Relaxed point defects in Nb2CoSi2 (C2/m)

Each is one defect in a periodic cell, named by the atoms that it adds and removes. Nearby atoms may have rearranged, and its site needn't be the most stable one. Unless it was free, the lattice is the bulk crystal's, which may come from another functional.

One Nb vacancy (Co12Nb23Si24), relaxed in r2SCAN:
59
Lattice="-4.3561 -3.6772 7.9904 5.2985 3.6772 7.9479 -9.6546 3.6772 0.0424" pbc="T T T"
Nb -3.468 1.831 0.842
Nb -8.262 3.684 0.881
Co -1.647 -0.029 2.588
Nb -6.389 1.858 2.599
Co -9.189 1.832 2.915
Co 0.463 1.844 2.876
Co -4.31 0.005 2.964
Co -4.341 3.656 2.977
Si -3.174 1.812 3.452
Si -8.216 3.676 3.554
Si -0.949 1.589 4.544
Si -5.96 3.68 4.548
Si -5.942 0.014 4.551
Si -10.61 2.08 4.585
Co -4.828 1.852 5.021
Nb -2.823 -0.007 5.434
Nb 1.944 1.794 5.407
Nb -7.696 1.877 5.446
Nb -2.806 3.643 5.398
Si -3.695 1.837 7.017
Si -8.581 3.667 7.031
Si 1.132 3.679 7.006
Si -3.696 5.516 7.037
Si -3.728 -1.835 7.055
Si -8.514 0.009 7.056
Nb -5.766 -0.002 7.177
Nb -10.634 1.829 7.216
Nb -0.953 1.831 7.165
Nb -5.79 3.688 7.181
Nb -2.991 0.002 8.812
Nb -7.792 1.844 8.837
Nb 1.834 1.839 8.785
Nb -2.978 3.671 8.789
Si -0.239 -0.009 8.941
Si -5.053 1.847 8.942
Si -0.234 3.681 8.943
Si -5.13 -1.924 9.022
Si -9.871 0.007 8.99
Si -5.112 5.595 9.005
Nb -5.875 0.028 10.581
Nb -10.742 1.825 10.603
Nb -1.078 1.837 10.552
Nb -5.879 3.665 10.581
Co -3.886 1.842 10.93
Co -8.712 3.694 10.957
Si -2.808 -0.012 11.422
Si 2.102 1.859 11.402
Si -2.802 3.692 11.414
Si -7.631 1.843 11.458
Si -0.654 -0.012 12.505
Si -5.436 1.848 12.553
Co -4.395 -0.069 13.012
Co 0.455 1.836 12.982
Co -4.387 3.754 13.015
Co -9.197 1.834 13.06
Nb -2.388 1.847 13.383
Nb -7.174 3.721 13.403
Nb -0.493 0.002 15.13
Nb -5.301 1.856 15.153

One Co vacancy (Co11Nb24Si24, net moment 1.4 μB), relaxed in r2SCAN:
59
Lattice="-4.3561 -3.6772 7.9904 5.2985 3.6772 7.9479 -9.6546 3.6772 0.0424" pbc="T T T"
Nb -3.433 1.839 0.853
Nb -8.276 3.675 0.882
Nb -1.531 -0.007 2.539
Nb -6.387 1.848 2.595
Co -9.174 1.816 2.916
Co 0.481 1.862 2.876
Co -4.325 0.005 2.975
Co -4.352 3.667 2.966
Si -3.218 1.842 3.477
Si -8.239 3.677 3.551
Si -5.969 3.677 4.536
Si -5.933 0.011 4.556
Si -0.938 1.65 4.576
Si -10.6 2.021 4.616
Co -4.833 1.853 5.041
Nb -2.794 0.003 5.425
Nb 1.968 1.809 5.407
Nb -7.688 1.865 5.448
Nb -2.801 3.661 5.41
Si -3.682 -1.842 7.026
Si -3.694 1.845 7.026
Si -8.586 3.676 7.014
Si 1.15 3.678 7.018
Si -3.668 5.511 7.016
Si -8.509 -0.001 7.063
Nb -5.765 0.015 7.173
Nb -10.613 1.825 7.215
Nb -0.957 1.85 7.176
Nb -5.788 3.669 7.164
Nb -2.973 0.009 8.808
Nb 1.86 1.823 8.789
Nb -7.79 1.85 8.826
Nb -2.959 3.668 8.799
Si -5.059 -1.833 8.933
Si -0.23 -0.009 8.934
Si -0.212 3.684 8.947
Si -5.053 5.5 8.923
Si -9.879 0 8.985
Si -5.058 1.845 8.957
Nb -1.063 1.84 10.549
Nb -5.88 -0.014 10.579
Nb -10.745 1.825 10.592
Nb -5.881 3.695 10.579
Co -3.882 1.839 10.921
Co -8.709 3.681 10.95
Si -2.792 0 11.426
Si -7.617 1.836 11.443
Si 2.07 1.836 11.42
Si -2.793 3.678 11.422
Si -0.636 -0.014 12.507
Si -5.433 1.838 12.533
Co -4.37 -0.048 13.024
Co -9.187 1.824 13.042
Co 0.466 1.836 12.995
Co -4.373 3.723 13.024
Nb -2.369 1.841 13.391
Nb -7.164 3.688 13.401
Nb -0.463 -0.008 15.114
Nb -5.282 1.84 15.145

One Si vacancy (Co12Nb24Si23, net moment 0.2 μB), relaxed in r2SCAN:
59
Lattice="-4.3561 -3.6772 7.9904 5.2985 3.6772 7.9479 -9.6546 3.6772 0.0424" pbc="T T T"
Nb -3.368 1.781 0.799
Nb -8.252 3.684 0.847
Nb -1.537 0.009 2.58
Nb -6.296 1.851 2.564
Co 0.505 1.822 2.947
Co -4.328 0.056 2.952
Co -9.152 1.86 2.981
Si -3.411 2.044 3.396
Si -7.997 3.676 3.477
Si -5.751 3.678 4.446
Si -1.125 1.834 4.502
Si -5.913 -0.003 4.56
Si -10.737 1.841 4.578
Co 0.016 0.01 5
Co -4.832 1.817 5.098
Nb -2.823 0.018 5.391
Nb -7.624 1.836 5.444
Nb 2.043 1.819 5.385
Nb -2.81 3.68 5.445
Si -3.64 -1.836 7.016
Si -3.642 1.832 7.039
Si -8.48 3.681 7.022
Si 1.164 3.665 6.973
Si -3.648 5.525 7.043
Si -8.514 0.012 7.137
Nb -0.912 1.837 7.129
Nb -5.727 3.672 7.14
Nb -5.734 -0.001 7.176
Nb -10.563 1.829 7.202
Nb -2.922 -0.02 8.803
Nb 1.886 1.841 8.773
Nb -7.716 1.898 8.796
Nb -2.932 3.695 8.808
Si -0.182 0.007 8.909
Si -0.189 3.675 8.909
Si -5.003 -1.842 8.954
Co -9.858 -0.002 9.015
Si -5.005 1.85 8.956
Si -5.026 5.514 8.96
Nb -1.027 1.839 10.538
Nb -5.898 0.003 10.55
Nb -10.65 1.83 10.552
Nb -5.88 3.67 10.574
Co -3.863 1.84 10.934
Co -8.682 3.625 10.947
Si -2.76 -0.007 11.421
Si -7.766 1.638 11.389
Si 2.032 1.84 11.389
Si -2.765 3.691 11.42
Si -0.615 0.01 12.512
Si -5.477 1.845 12.51
Co -4.374 -0.003 12.993
Co 0.48 1.841 13.005
Co -4.345 3.674 13.037
Co -9.188 1.864 13.09
Nb -2.356 1.864 13.395
Nb -7.178 3.66 13.388
Nb -0.448 0.011 15.131
Nb -5.264 1.858 15.148
